Relaxed structures from a DFT study of the ligand transfer F* + AlCl(CH3)2 → CH3* + AlFCl(CH3), which hands CH3 to a top Hf atom (originally bonded to 5 F and 3 O; already with 2 CH3 in place of as many F) on fluorinated monoclinic HfO2(-111), with 18.3 F per nm²

They can include metastable forms and reference structures, such as a clean host or a free molecule. Learned potentials proposed many of the starting structures, and made any amorphous part.

A slab (C2F46H6Hf36O48), relaxed in r2SCAN+rVV10 with the first 48 atoms held:
138
Lattice="11.8704 0 0 -4.9449 11.0328 0 0 0 27.5" pbc="T T F"
F 9.338 1.95 6.002
F 3.736 5.632 6
F -1.868 9.308 6
F 6.496 1.331 6.55
F 0.893 5.012 6.549
F 7.156 8.689 6.55
F 2.478 2.904 6.79
F 8.741 6.584 6.793
F 3.136 10.257 6.793
F -0.059 2.375 6.91
F 6.208 6.051 6.912
F 0.603 9.726 6.913
F 7.902 3.656 7.112
F 2.297 7.333 7.113
F -3.308 11.009 7.113
F 10.588 0.273 7.436
F 4.982 3.952 7.436
F -0.624 7.63 7.437
O 4.238 0.622 7.831
Hf 9.644 2.478 7.787
O -1.368 4.301 7.831
Hf 4.039 6.155 7.787
O 4.898 7.978 7.832
Hf -1.566 9.832 7.786
Hf 6.326 0.195 8.047
Hf 0.721 3.875 8.045
Hf 6.986 7.552 8.046
Hf 3.796 2.488 8.232
Hf -1.809 6.166 8.234
Hf 4.457 9.844 8.233
F 8.348 0.873 8.5
F 2.743 4.551 8.499
F -2.862 8.229 8.502
Hf 0.484 0.349 8.714
Hf 6.749 4.027 8.713
Hf 1.143 7.705 8.713
F 1.806 2.053 8.871
O 5.873 2.157 8.941
F 8.072 5.729 8.873
O 0.267 5.835 8.941
F 2.467 9.407 8.875
O 6.533 9.512 8.942
O -0.677 2.062 9.205
O 5.588 5.74 9.205
O -0.017 9.419 9.206
O 8.494 3.226 9.455
O 2.889 6.904 9.455
O -2.716 10.583 9.456
O 3.812 2.919 10.176
O -1.791 6.588 10.172
O 4.473 10.263 10.164
O 6.6 0.216 10.483
O 0.999 3.888 10.5
O 7.268 7.544 10.475
O 0.211 0.25 10.816
O 6.481 3.93 10.818
O 0.866 7.603 10.817
Hf 5.484 1.987 11.118
Hf -0.095 5.648 11.091
Hf 6.176 9.319 11.078
O 4.201 0.421 11.254
Hf -0.29 2.315 11.305
O -1.404 4.1 11.288
Hf 5.965 5.986 11.287
O 4.873 7.774 11.256
Hf 0.369 9.68 11.304
O 9.621 1.685 11.535
Hf 8.53 3.465 11.511
O 4.017 5.371 11.52
Hf 2.921 7.162 11.512
Hf -2.68 10.822 11.516
O -1.565 9.033 11.56
Hf 8.346 0.117 11.692
Hf 2.765 3.803 11.739
Hf -2.861 7.479 11.714
O 1.771 1.844 11.974
O 8.034 5.518 11.998
O 2.397 9.215 11.979
O -3.962 9.242 12.322
O 7.233 1.914 12.36
O 1.643 5.592 12.363
O -1.18 6.522 12.638
O 5.117 10.203 12.61
O 4.453 2.865 12.677
O -0.266 2.562 13.337
O 5.983 6.194 13.338
O 0.436 10.051 13.364
O 2.62 0.024 13.613
O 3.303 7.465 13.584
O 8.806 3.674 13.679
O 3.088 10.954 13.804
F 0.175 0.039 13.93
O 2.34 3.616 13.861
O -3.241 7.286 13.861
F 0.792 7.467 13.901
Hf 1.458 1.759 14.058
Hf 7.711 5.444 14.075
Hf 2.141 9.149 14.107
F 6.388 3.698 14.288
F -0.125 4.882 14.343
F 6.171 8.549 14.305
Hf 5.129 10.614 14.545
F 5.511 1.376 14.579
Hf -1.176 6.964 14.564
Hf 7.654 1.899 14.651
Hf 4.334 3.32 14.695
Hf 1.9 5.628 14.698
O 3.956 5.247 14.838
Hf -3.662 9.259 14.751
O 9.7 1.457 14.9
O -1.573 8.845 14.912
Hf 4.827 7.025 15.041
Hf -1.427 3.312 15.126
Hf -0.752 10.695 15.063
F 3.159 1.764 15.367
F -2.352 5.468 15.361
F 3.925 9.188 15.389
F 0.348 2.154 15.695
F 6.611 5.931 15.693
F 0.961 9.468 15.699
F 2.643 7.143 15.852
F -2.874 10.688 15.948
F 0.164 6.557 15.996
F 6.456 10.19 15.999
F 7.424 0.665 16.121
F 1.871 4.482 16.219
F 8.083 8.108 16.253
F 5.03 3.238 16.476
C 8.139 3.223 16.468
H 7.063 3.004 16.611
H 8.189 4.283 16.714
F 4.486 0.122 16.867
F 5.051 7.444 16.867
C -0.985 3.82 17.223
H 8.601 2.682 17.292
H 0.043 4.169 17.332
H -1.649 4.538 17.707
H -1.041 2.884 17.796

A slab (AlC4ClF46H12Hf36O48), relaxed in r2SCAN+rVV10 with the first 48 atoms held:
148
Lattice="11.8704 0 0 -4.9449 11.0328 0 0 0 27.5" pbc="T T F"
F 9.338 1.95 6.002
F 3.736 5.632 6
F -1.868 9.308 6
F 6.496 1.331 6.55
F 0.893 5.012 6.549
F 7.156 8.689 6.55
F 2.478 2.904 6.79
F 8.741 6.584 6.793
F 3.136 10.257 6.793
F -0.059 2.375 6.91
F 6.208 6.051 6.912
F 0.603 9.726 6.913
F 7.902 3.656 7.112
F 2.297 7.333 7.113
F -3.308 11.009 7.113
F 10.588 0.273 7.436
F 4.982 3.952 7.436
F -0.624 7.63 7.437
O 4.238 0.622 7.831
Hf 9.644 2.478 7.787
O -1.368 4.301 7.831
Hf 4.039 6.155 7.787
O 4.898 7.978 7.832
Hf -1.566 9.832 7.786
Hf 6.326 0.195 8.047
Hf 0.721 3.875 8.045
Hf 6.986 7.552 8.046
Hf 3.796 2.488 8.232
Hf -1.809 6.166 8.234
Hf 4.457 9.844 8.233
F 8.348 0.873 8.5
F 2.743 4.551 8.499
F -2.862 8.229 8.502
Hf 0.484 0.349 8.714
Hf 6.749 4.027 8.713
Hf 1.143 7.705 8.713
F 1.806 2.053 8.871
O 5.873 2.157 8.941
F 8.072 5.729 8.873
O 0.267 5.835 8.941
F 2.467 9.407 8.875
O 6.533 9.512 8.942
O -0.677 2.062 9.205
O 5.588 5.74 9.205
O -0.017 9.419 9.206
O 8.494 3.226 9.455
O 2.889 6.904 9.455
O -2.716 10.583 9.456
O 3.815 2.913 10.169
O -1.791 6.589 10.167
O 4.475 10.27 10.185
O 6.614 0.215 10.51
O 0.997 3.879 10.479
O 7.259 7.559 10.485
O 0.208 0.25 10.822
O 6.483 3.929 10.815
O 0.869 7.606 10.813
Hf 5.492 1.985 11.117
Hf -0.093 5.641 11.082
Hf 6.154 9.338 11.124
O 4.201 0.426 11.261
Hf -0.289 2.318 11.302
O -1.408 4.102 11.264
Hf 5.968 5.992 11.271
O 4.866 7.773 11.274
Hf 0.376 9.686 11.299
O 9.629 1.69 11.545
Hf 8.533 3.473 11.508
O 4.022 5.368 11.502
Hf 2.916 7.143 11.496
O -1.562 9.039 11.549
Hf -2.679 10.824 11.515
Hf 8.377 0.117 11.747
Hf 2.765 3.802 11.723
Hf -2.853 7.483 11.701
O 1.775 1.845 11.971
O 8.016 5.527 11.993
O 2.424 9.199 11.977
O 1.638 5.574 12.335
O -3.951 9.251 12.333
O 7.247 1.921 12.373
O -1.165 6.513 12.627
O 4.454 2.891 12.65
O 5.09 10.181 12.7
O -0.254 2.622 13.326
O 5.976 6.218 13.335
O 0.452 10.045 13.342
O 2.591 0.012 13.638
O 3.261 7.348 13.587
O 8.817 3.728 13.662
O 2.35 3.627 13.85
O -3.213 7.279 13.821
F 0.141 0.093 13.883
F 0.819 7.451 13.885
O 3.07 10.959 13.883
Hf 1.446 1.776 14.047
Hf 7.725 5.465 14.074
Hf 2.145 9.148 14.054
F 6.39 3.714 14.261
F 6.235 8.524 14.325
F 5.432 1.373 14.445
F -0.098 4.898 14.362
Hf 7.65 1.927 14.622
Hf -1.139 6.95 14.556
Hf 4.334 3.282 14.678
Hf 1.945 5.628 14.692
Hf -3.573 9.262 14.692
Hf 5.184 10.636 14.716
O 9.684 1.492 14.812
O 4.016 5.216 14.831
O -1.479 8.837 14.813
Hf 4.846 7.003 14.955
Hf -1.429 3.336 15.126
Hf -0.712 10.702 15.089
F 3.971 9.029 15.207
F 3.122 1.767 15.385
F -2.342 5.488 15.363
F 0.311 2.103 15.685
F 6.584 5.946 15.7
F 1.02 9.464 15.686
F 2.802 7.038 15.937
F 6.78 10.131 15.925
F 0.248 6.577 15.982
F -2.688 10.585 15.998
F 7.135 0.87 16.116
F 1.934 4.458 16.206
F -3.597 8.033 16.178
F 5.086 3.184 16.439
C 8.221 3.265 16.453
H 7.126 3.184 16.555
H 8.403 4.291 16.76
F 5.234 7.702 16.849
F 4.585 0.154 16.873
C -0.923 3.835 17.214
H 8.584 2.629 17.261
H 0.13 4.096 17.319
Cl 4.519 10.784 17.332
H -1.521 4.605 17.706
H -1.061 2.905 17.783
Al 4.988 8.759 18.346
H 2.488 8.226 18.37
H 7.483 9.28 18.502
C 3.304 8.163 19.095
C 6.727 8.886 19.184
H 3.352 7.127 19.441
H 7.078 7.908 19.528
H 3.012 8.774 19.954
H 6.703 9.541 20.06

A slab (AlC4ClF46H12Hf36O48), relaxed in r2SCAN+rVV10 with the first 48 atoms held:
148
Lattice="11.8704 0 0 -4.9449 11.0328 0 0 0 27.5" pbc="T T F"
F 9.338 1.95 6.002
F 3.736 5.632 6
F -1.868 9.308 6
F 6.496 1.331 6.55
F 0.893 5.012 6.549
F 7.156 8.689 6.55
F 2.478 2.904 6.79
F 8.741 6.584 6.793
F 3.136 10.257 6.793
F -0.059 2.375 6.91
F 6.208 6.051 6.912
F 0.603 9.726 6.913
F 7.902 3.656 7.112
F 2.297 7.333 7.113
F -3.308 11.009 7.113
F 10.588 0.273 7.436
F 4.982 3.952 7.436
F -0.624 7.63 7.437
O 4.238 0.622 7.831
Hf 9.644 2.478 7.787
O -1.368 4.301 7.831
Hf 4.039 6.155 7.787
O 4.898 7.978 7.832
Hf -1.566 9.832 7.786
Hf 6.326 0.195 8.047
Hf 0.721 3.875 8.045
Hf 6.986 7.552 8.046
Hf 3.796 2.488 8.232
Hf -1.809 6.166 8.234
Hf 4.457 9.844 8.233
F 8.348 0.873 8.5
F 2.743 4.551 8.499
F -2.862 8.229 8.502
Hf 0.484 0.349 8.714
Hf 6.749 4.027 8.713
Hf 1.143 7.705 8.713
F 1.806 2.053 8.871
O 5.873 2.157 8.941
F 8.072 5.729 8.873
O 0.267 5.835 8.941
F 2.467 9.407 8.875
O 6.533 9.512 8.942
O -0.677 2.062 9.205
O 5.588 5.74 9.205
O -0.017 9.419 9.206
O 8.494 3.226 9.455
O 2.889 6.904 9.455
O -2.716 10.583 9.456
O 3.817 2.929 10.172
O -1.791 6.584 10.194
O 4.474 10.254 10.163
O 6.603 0.216 10.47
O 0.994 3.907 10.51
O 7.28 7.549 10.506
O 0.208 0.237 10.812
O 6.48 3.933 10.818
O 0.867 7.602 10.82
Hf 5.485 1.987 11.117
Hf -0.112 5.663 11.135
Hf 6.177 9.317 11.085
O 4.196 0.422 11.197
Hf -0.291 2.32 11.295
O -1.404 4.102 11.308
Hf 5.978 5.989 11.297
O 4.871 7.776 11.267
Hf 0.364 9.682 11.274
O 9.617 1.688 11.516
Hf 8.525 3.466 11.512
O 4.025 5.371 11.527
Hf 2.927 7.156 11.514
O -1.566 9.039 11.546
Hf -2.679 10.827 11.489
Hf 8.349 0.129 11.681
Hf 2.769 3.797 11.728
Hf -2.833 7.465 11.77
O 1.751 1.85 11.94
O 8.044 5.506 12.009
O 2.39 9.22 11.975
O 7.226 1.914 12.355
O 1.654 5.596 12.38
O -3.949 9.238 12.362
O 5.108 10.223 12.599
O 4.451 2.831 12.685
O -1.177 6.528 12.727
O -0.281 2.521 13.331
O 6.015 6.223 13.338
O 0.427 10.113 13.329
O 2.687 0.123 13.539
O 3.271 7.464 13.603
O 8.794 3.647 13.679
O 2.342 3.58 13.829
O 3.073 10.977 13.795
F 0.181 0.014 13.929
O 8.616 7.249 13.914
F 0.776 7.525 13.911
Hf 1.447 1.756 14.046
Hf 7.715 5.424 14.092
Hf 2.142 9.169 14.073
F 6.37 3.673 14.288
F -0.089 4.822 14.321
F 6.087 8.577 14.266
Hf 5.098 10.624 14.547
F 5.506 1.357 14.641
Hf 7.659 1.917 14.656
Hf 4.317 3.302 14.712
O 4.019 5.226 14.721
Hf 1.951 5.594 14.664
Hf -1.129 6.998 14.723
O -1.62 8.9 14.678
Hf -3.729 9.213 14.686
O 9.69 1.469 14.909
Hf -0.793 10.707 14.915
Hf -1.408 3.316 15.118
Hf 4.839 7.014 15.063
F -2.307 5.414 15.333
F 3.169 1.709 15.407
F 3.864 9.206 15.388
F 0.356 2.139 15.692
F 6.575 5.851 15.705
F 0.922 9.488 15.651
F -2.942 10.669 15.838
F 0.44 6.4 15.916
F 2.806 7.013 15.912
F 6.363 10.239 16.017
F 7.417 0.681 16.138
F 2.076 4.35 16.147
F 7.82 8.128 16.185
F 5.017 3.207 16.496
C 8.15 3.242 16.481
H 7.075 3.04 16.646
H 8.228 4.297 16.739
F 5.146 7.519 16.854
F -0.696 10.764 16.946
C -0.924 3.824 17.207
H 8.629 2.684 17.285
H 0.114 4.157 17.287
Cl -1.497 7.666 17.377
H -1.561 4.559 17.702
H -0.98 2.892 17.786
H 1.572 8.867 18.365
Al -0.869 9.638 18.408
H -3.331 10.24 18.674
C 0.944 9.431 19.058
H 1.415 10.409 19.199
C -2.45 10.281 19.32
H 2.614 0.285 19.648
H 0.982 8.916 20.021
H -2.678 9.687 20.21

A slab (AlC4ClF46H12Hf36O48), relaxed in r2SCAN+rVV10 with the first 48 atoms held:
148
Lattice="11.8704 0 0 -4.9449 11.0328 0 0 0 27.5" pbc="T T F"
F 9.338 1.95 6.002
F 3.736 5.632 6
F -1.868 9.308 6
F 6.496 1.331 6.55
F 0.893 5.012 6.549
F 7.156 8.689 6.55
F 2.478 2.904 6.79
F 8.741 6.584 6.793
F 3.136 10.257 6.793
F -0.059 2.375 6.91
F 6.208 6.051 6.912
F 0.603 9.726 6.913
F 7.902 3.656 7.112
F 2.297 7.333 7.113
F -3.308 11.009 7.113
F 10.588 0.273 7.436
F 4.982 3.952 7.436
F -0.624 7.63 7.437
O 4.238 0.622 7.831
Hf 9.644 2.478 7.787
O -1.368 4.301 7.831
Hf 4.039 6.155 7.787
O 4.898 7.978 7.832
Hf -1.566 9.832 7.786
Hf 6.326 0.195 8.047
Hf 0.721 3.875 8.045
Hf 6.986 7.552 8.046
Hf 3.796 2.488 8.232
Hf -1.809 6.166 8.234
Hf 4.457 9.844 8.233
F 8.348 0.873 8.5
F 2.743 4.551 8.499
F -2.862 8.229 8.502
Hf 0.484 0.349 8.714
Hf 6.749 4.027 8.713
Hf 1.143 7.705 8.713
F 1.806 2.053 8.871
O 5.873 2.157 8.941
F 8.072 5.729 8.873
O 0.267 5.835 8.941
F 2.467 9.407 8.875
O 6.533 9.512 8.942
O -0.677 2.062 9.205
O 5.588 5.74 9.205
O -0.017 9.419 9.206
O 8.494 3.226 9.455
O 2.889 6.904 9.455
O -2.716 10.583 9.456
O 3.812 2.921 10.176
O -1.791 6.59 10.174
O 4.472 10.259 10.166
O 6.601 0.214 10.481
O 0.998 3.89 10.5
O 7.269 7.543 10.477
O 0.211 0.249 10.813
O 6.481 3.93 10.819
O 0.866 7.604 10.814
Hf 5.484 1.989 11.119
Hf -0.096 5.648 11.092
Hf 6.178 9.318 11.078
O 4.201 0.421 11.25
Hf -0.292 2.315 11.305
O -1.405 4.1 11.287
Hf 5.966 5.985 11.288
O 4.874 7.774 11.257
Hf 0.37 9.679 11.294
O 9.62 1.683 11.532
Hf 8.53 3.464 11.515
O 4.015 5.374 11.519
Hf 2.921 7.165 11.515
Hf -2.682 10.821 11.509
O -1.562 9.033 11.562
Hf 8.345 0.116 11.695
Hf 2.764 3.807 11.738
Hf -2.862 7.479 11.718
O 1.769 1.844 11.97
O 8.034 5.518 12.001
O 2.386 9.216 11.991
O -3.956 9.244 12.32
O 7.232 1.91 12.359
O 1.64 5.598 12.366
O -1.183 6.519 12.642
O 5.127 10.208 12.612
O 4.45 2.871 12.676
O -0.272 2.556 13.336
O 5.978 6.184 13.339
O 0.431 10.061 13.363
O 2.645 0.037 13.603
O 3.317 7.48 13.579
O 8.803 3.671 13.681
O 3.094 10.945 13.8
F 0.198 0.03 13.936
O 2.333 3.622 13.858
O -3.246 7.282 13.868
F 0.786 7.477 13.896
Hf 1.453 1.771 14.052
Hf 7.708 5.434 14.079
Hf 2.147 9.143 14.125
F 6.385 3.693 14.293
F -0.136 4.873 14.345
F 6.179 8.541 14.305
Hf 5.142 10.611 14.547
F 5.503 1.377 14.556
Hf -1.18 6.949 14.568
Hf 7.651 1.889 14.66
Hf 4.329 3.325 14.699
Hf 1.885 5.627 14.712
Hf -3.663 9.24 14.779
O 9.701 1.447 14.905
O 3.942 5.252 14.851
O -1.565 8.841 14.882
Hf 4.828 7.021 15.04
Hf -0.754 10.688 14.986
Hf -1.437 3.305 15.152
F 3.153 1.765 15.358
F -2.361 5.461 15.37
F 3.934 9.195 15.394
F 0.345 2.147 15.695
F 6.609 5.931 15.694
F 0.927 9.479 15.697
F 2.62 7.177 15.831
F 0.174 6.546 15.989
F 6.492 10.174 15.993
F -2.811 10.659 15.958
F 7.406 0.634 16.1
F 1.865 4.474 16.222
F 8.106 8.086 16.272
F 5.031 3.225 16.47
C 8.141 3.197 16.479
H 7.069 2.958 16.634
H 8.174 4.255 16.735
F 4.569 0.268 16.819
F 5.043 7.445 16.861
C -0.986 3.814 17.237
H 8.602 2.657 17.306
H 0.045 4.153 17.349
H -1.643 4.534 17.727
H -1.047 2.878 17.81
H 1.915 1.237 18.241
H -1.926 9.065 18.314
H 3.105 2.533 18.428
H -0.174 8.794 18.407
Al 4.242 0.253 18.713
C 2.793 1.558 18.813
C -1.009 9.355 18.842
Cl 6.166 0.958 19.352
H 2.454 1.723 19.84
H -1.12 8.996 19.869

A slab (C3F45H9Hf36O48), relaxed in r2SCAN+rVV10 with the first 48 atoms held:
141
Lattice="11.8704 0 0 -4.9449 11.0328 0 0 0 27.5" pbc="T T F"
F 9.338 1.95 6.002
F 3.736 5.632 6
F -1.868 9.308 6
F 6.496 1.331 6.55
F 0.893 5.012 6.549
F 7.156 8.689 6.55
F 2.478 2.904 6.79
F 8.741 6.584 6.793
F 3.136 10.257 6.793
F -0.059 2.375 6.91
F 6.208 6.051 6.912
F 0.603 9.726 6.913
F 7.902 3.656 7.112
F 2.297 7.333 7.113
F -3.308 11.009 7.113
F 10.588 0.273 7.436
F 4.982 3.952 7.436
F -0.624 7.63 7.437
O 4.238 0.622 7.831
Hf 9.644 2.478 7.787
O -1.368 4.301 7.831
Hf 4.039 6.155 7.787
O 4.898 7.978 7.832
Hf -1.566 9.832 7.786
Hf 6.326 0.195 8.047
Hf 0.721 3.875 8.045
Hf 6.986 7.552 8.046
Hf 3.796 2.488 8.232
Hf -1.809 6.166 8.234
Hf 4.457 9.844 8.233
F 8.348 0.873 8.5
F 2.743 4.551 8.499
F -2.862 8.229 8.502
Hf 0.484 0.349 8.714
Hf 6.749 4.027 8.713
Hf 1.143 7.705 8.713
F 1.806 2.053 8.871
O 5.873 2.157 8.941
F 8.072 5.729 8.873
O 0.267 5.835 8.941
F 2.467 9.407 8.875
O 6.533 9.512 8.942
O -0.677 2.062 9.205
O 5.588 5.74 9.205
O -0.017 9.419 9.206
O 8.494 3.226 9.455
O 2.889 6.904 9.455
O -2.716 10.583 9.456
O 4.479 10.288 10.134
O 3.784 2.923 10.185
O -1.795 6.533 10.181
O 6.531 0.214 10.45
O 0.977 3.853 10.503
O 7.295 7.554 10.46
O 0.229 0.236 10.774
O 6.469 3.944 10.821
O 0.863 7.607 10.821
Hf 6.179 9.3 11.038
Hf 5.443 2.01 11.131
Hf -0.074 5.622 11.098
O 4.878 7.772 11.152
O 4.167 0.435 11.345
Hf -0.337 2.232 11.287
Hf 5.969 5.994 11.28
Hf 0.353 9.679 11.337
O 9.565 1.684 11.483
O -1.349 4.034 11.497
O 4.036 5.384 11.541
Hf 2.93 7.177 11.51
Hf -2.704 10.838 11.526
Hf 8.28 0.128 11.614
Hf 8.502 3.48 11.556
O -1.594 9.058 11.577
Hf -2.855 7.467 11.704
Hf 2.751 3.819 11.773
O 8.043 5.546 11.984
O 2.39 9.25 11.96
O 1.734 1.898 12.063
O 7.173 1.921 12.316
O 1.678 5.6 12.338
O -3.996 9.276 12.351
O 5.072 10.167 12.507
O -1.144 6.544 12.596
O 4.413 2.91 12.705
O -0.381 1.308 13.257
O 6.035 6.331 13.327
O 0.505 10.086 13.397
O 3.469 7.63 13.502
O 8.103 0.059 13.733
O 8.573 3.665 13.66
O -2.501 10.995 13.716
O -3.182 7.277 13.834
O 2.231 3.576 13.931
F 0.9 7.469 13.913
Hf 1.359 1.687 14.131
Hf 7.719 5.444 14.097
Hf 2.263 9.204 14.119
F -0.042 4.922 14.262
Hf 5.299 10.915 14.266
F 6.288 3.744 14.418
Hf -1.12 6.805 14.54
F 6.262 8.796 14.455
F 5.431 1.417 14.561
Hf 7.661 1.968 14.619
Hf 4.244 3.321 14.747
Hf -3.429 9.195 14.681
O 3.938 5.294 14.769
Hf 1.86 5.596 14.802
O -1.395 8.741 14.825
Hf 4.868 7.102 14.963
O 9.623 1.592 15.052
Hf -0.627 10.653 15.174
F -4.699 10.915 15.235
F 4.078 9.447 15.292
F 3.096 1.699 15.419
F -2.455 5.532 15.424
F 0.199 2.437 15.722
F 6.599 5.956 15.7
F 2.698 7.279 15.734
F 1.06 9.459 15.731
F 0.26 6.516 16.016
F 7.292 0.76 16.094
F -2.485 10.417 16.128
F 8.035 8.236 16.272
F 1.969 4.5 16.356
F 4.903 3.272 16.546
Hf 10.214 2.675 16.734
H 6.939 3.314 16.743
C 8.028 3.223 16.809
F 5.059 7.576 16.792
F 4.737 0.209 16.912
H 8.35 4.224 17.14
H 8.108 2.546 17.689
H -1.262 5.422 17.762
C -0.935 4.392 17.892
H 9.584 0.279 17.974
H 11.342 0.516 17.988
H 0.158 4.403 17.962
C 10.376 1.022 18.124
H -1.303 4.08 18.889
H 10.332 1.342 19.169
